Relaxed crystal structures

GeNS (Pbcn), relaxed in r2SCAN:
{"group": "Pbcn", "cell": {"a": 13.483, "b": 5.844, "c": 5.082}, "sites": [["Ge", "8d", 0.1947, 0.1524, 0.2416], ["N", "8d", 0.2185, 0.1338, 0.5954], ["S", "8d", 0.0484, 0.2783, 0.0932]]}

LiGeS (P-3m1), relaxed in r2SCAN:
{"group": "P-3m1", "cell": {"a": 4.1, "c": 8.322}, "sites": [["Li", "2d", "1/3", "2/3", 0.6274], ["Ge", "2d", "1/3", "2/3", 0.0476], ["S", "2d", "1/3", "2/3", 0.3159]]}

LiSiS (P-3m1), relaxed in r2SCAN:
{"group": "P-3m1", "cell": {"a": 3.978, "c": 8.17}, "sites": [["Li", "2d", "1/3", "2/3", 0.6255], ["Si", "2d", "1/3", "2/3", 0.0472], ["S", "2d", "1/3", "2/3", 0.3102]]}

SiPS (Pbam), relaxed in r2SCAN:
{"group": "Pbam", "cell": {"a": 12.059, "b": 5.847, "c": 3.568}, "sites": [["Si", "4g", 0.3345, -0.0016, 0], ["P", "4h", 0.4335, 0.866, 0.5], ["S", "4g", 0.3301, 0.3684, 0]]}

SiPS (Pnma), relaxed in r2SCAN:
{"group": "Pnma", "cell": {"a": 25.845, "b": 3.412, "c": 5.905}, "sites": [["Si", "4c", 0.273, 0.25, 0.9881], ["Si", "4c", 0.4075, 0.25, 0.8586], ["P", "4c", 0.2762, 0.25, 0.6026], ["P", "4c", 0.4792, 0.25, 0.0895], ["S", "4c", 0.3506, 0.25, 0.12], ["S", "4c", 0.4031, 0.75, 0.6334]]}

GePS (Pnma), relaxed in r2SCAN:
{"group": "Pnma", "cell": {"a": 26.438, "b": 3.504, "c": 6.035}, "sites": [["Ge", "4c", 0.2716, 0.25, 0.9783], ["Ge", "4c", 0.4076, 0.25, 0.8609], ["P", "4c", 0.2795, 0.25, 0.5902], ["P", "4c", 0.4807, 0.25, 0.0906], ["S", "4c", 0.3495, 0.25, 0.127], ["S", "4c", 0.4024, 0.75, 0.6277]]}

SiPS (Pnna), relaxed in r2SCAN:
{"group": "Pnna", "cell": {"a": 4.731, "b": 9.455, "c": 11.942}, "sites": [["Si", "4c", 0.25, 0, 0.2331], ["Si", "4d", 0.6942, 0.25, 0.25], ["P", "8e", 0.0836, 0.5841, 0.8555], ["S", "8e", 0.0681, 0.6538, 0.3761]]}

SiAsS (Pnma), relaxed in r2SCAN:
{"group": "Pnma", "cell": {"a": 5.841, "b": 3.526, "c": 26.915}, "sites": [["Si", "4c", 0.0675, 0.25, 0.2906], ["Si", "4c", 0.1701, 0.75, 0.4083], ["As", "4c", 0.9202, 0.75, 0.3381], ["As", "4c", 0.8999, 0.75, 0.4766], ["S", "4c", 0.4359, 0.25, 0.2834], ["S", "4c", 0.395, 0.25, 0.4105]]}

GePS (Pnma), relaxed in r2SCAN:
{"group": "Pnma", "cell": {"a": 5.94, "b": 3.515, "c": 26.36}, "sites": [["Ge", "4c", 0.1102, 0.25, 0.2927], ["Ge", "4c", 0.1944, 0.75, 0.4115], ["P", "4c", 0.9626, 0.75, 0.3391], ["P", "4c", 0.9216, 0.75, 0.4781], ["S", "4c", 0.4885, 0.25, 0.287], ["S", "4c", 0.4316, 0.25, 0.4168]]}

SiPS (Pnma), relaxed in r2SCAN:
{"group": "Pnma", "cell": {"a": 15.825, "b": 3.416, "c": 11.518}, "sites": [["Si", "4c", 0.3452, 0.25, 0.939], ["Si", "4c", 0.2773, 0.25, 0.2274], ["P", "4c", 0.1487, 0.25, 0.3137], ["P", "4c", 0.4678, 0.25, 0.0483], ["S", "4c", 0.2364, 0.25, 0.0514], ["S", "4c", 0.3552, 0.75, 0.2723]]}

GePS (Pnma), relaxed in r2SCAN:
{"group": "Pnma", "cell": {"a": 16.051, "b": 3.512, "c": 11.694}, "sites": [["Ge", "4c", 0.3481, 0.25, 0.9263], ["Ge", "4c", 0.2705, 0.25, 0.2105], ["P", "4c", 0.1391, 0.25, 0.2977], ["P", "4c", 0.4679, 0.25, 0.0466], ["S", "4c", 0.2302, 0.25, 0.0288], ["S", "4c", 0.3531, 0.75, 0.2526]]}

GePS (Pnna), relaxed in r2SCAN:
{"group": "Pnna", "cell": {"a": 4.868, "b": 9.788, "c": 11.913}, "sites": [["Ge", "4c", 0.25, 0, 0.2325], ["Ge", "4d", 0.6996, 0.25, 0.25], ["P", "8e", 0.0894, 0.5802, 0.86], ["S", "8e", 0.0748, 0.6572, 0.381]]}

GePS (P2221), relaxed in r2SCAN:
{"group": "P222_1", "cell": {"a": 4.853, "b": 6.115, "c": 9.801}, "sites": [["Ge", "2a", 0.4516, 0, 0], ["Ge", "2c", 0, 0.0305, 0.25], ["P", "4e", 0.6603, 0.7827, 0.1695], ["S", "4e", 0.1751, 0.2534, 0.0939]]}
